Relaxed structures: Al0.75Ga0.25N/AlN on AlN(0001)

Each layer is strained to the substrate's lattice, and an alloy is one quasirandom cell.

A superlattice of the two layers (Al42Ga6N48), relaxed in r2SCAN:
96
Lattice="6.204 0 0 -3.102 5.3728 0 0 0 30.0509" pbc="T T T"
N 0.002 1.749 0.628
N 3.1 1.789 0.648
N -1.586 4.5 0.624
N 1.585 4.497 0.633
Al 4.652 0.898 1.243
Ga -0.003 3.582 1.248
Al 3.105 3.581 1.239
Al 1.551 0.894 1.251
N 4.654 0.932 3.141
N 3.137 3.566 3.133
N 1.55 0.893 3.162
N -0.034 3.565 3.194
Al 3.102 1.794 3.749
Al 0.001 1.786 3.764
Al -1.557 4.479 3.774
Ga 1.558 4.478 3.782
N 3.102 1.833 5.644
N -0.001 1.829 5.656
N -1.554 4.44 5.678
N 1.553 4.442 5.74
Ga 1.553 0.898 6.305
Ga 4.65 0.906 6.32
Al -0.007 3.581 6.309
Al 3.108 3.579 6.312
N -0.003 3.58 8.219
N 3.105 3.577 8.214
N 1.553 0.898 8.264
N 4.65 0.901 8.277
Al 0.002 1.795 8.835
Al 3.1 1.797 8.846
Al -1.554 4.475 8.822
Al 1.553 4.472 8.82
N 0.003 1.753 10.724
N 3.099 1.793 10.745
N -1.586 4.497 10.715
N 1.585 4.493 10.72
Al 1.551 0.895 11.343
Al 4.653 0.898 11.33
Ga -0.003 3.582 11.347
Al 3.105 3.581 11.337
N 4.654 0.935 13.228
N 3.138 3.563 13.232
N 1.551 0.894 13.253
N -0.034 3.563 13.294
Al 0.001 1.782 13.863
Al 3.102 1.79 13.85
Al -1.557 4.482 13.866
Ga 1.559 4.482 13.871
N -0.001 1.787 15.762
N 3.103 1.791 15.754
N -1.554 4.478 15.763
N 1.554 4.478 15.823
Al 1.552 0.895 16.358
Al 4.652 0.902 16.37
Al -0.006 3.577 16.364
Al 3.108 3.577 16.37
N 1.552 0.895 18.255
N 4.652 0.899 18.262
N -0.003 3.579 18.258
N 3.105 3.578 18.262
Al 1.551 4.476 18.845
Al 0.001 1.79 18.852
Al 3.102 1.79 18.856
Al -1.55 4.477 18.852
N 0.001 1.79 20.745
N 3.101 1.79 20.747
N -1.551 4.478 20.745
N 1.551 4.477 20.741
Al 1.551 0.895 21.338
Al 4.653 0.894 21.336
Al 0.001 3.582 21.336
Al 3.102 3.582 21.336
N 1.551 0.895 23.23
N 4.654 0.894 23.229
N 0 3.582 23.229
N 3.102 3.582 23.229
Al 0 1.791 23.822
Al 3.102 1.79 23.82
Al -1.551 4.476 23.822
Al 1.551 4.477 23.823
N 0 1.791 25.715
N 3.103 1.791 25.711
N -1.55 4.476 25.715
N 1.551 4.477 25.716
Al 1.552 0.896 26.303
Al 4.652 0.896 26.305
Al 0 3.581 26.31
Al 3.102 3.58 26.305
N 1.553 0.897 28.194
N 4.651 0.896 28.198
N 0 3.581 28.206
N 3.102 3.579 28.198
Al 0.001 1.786 28.788
Al 3.101 1.79 28.796
Al -1.554 4.48 28.786
Al 1.554 4.479 28.791
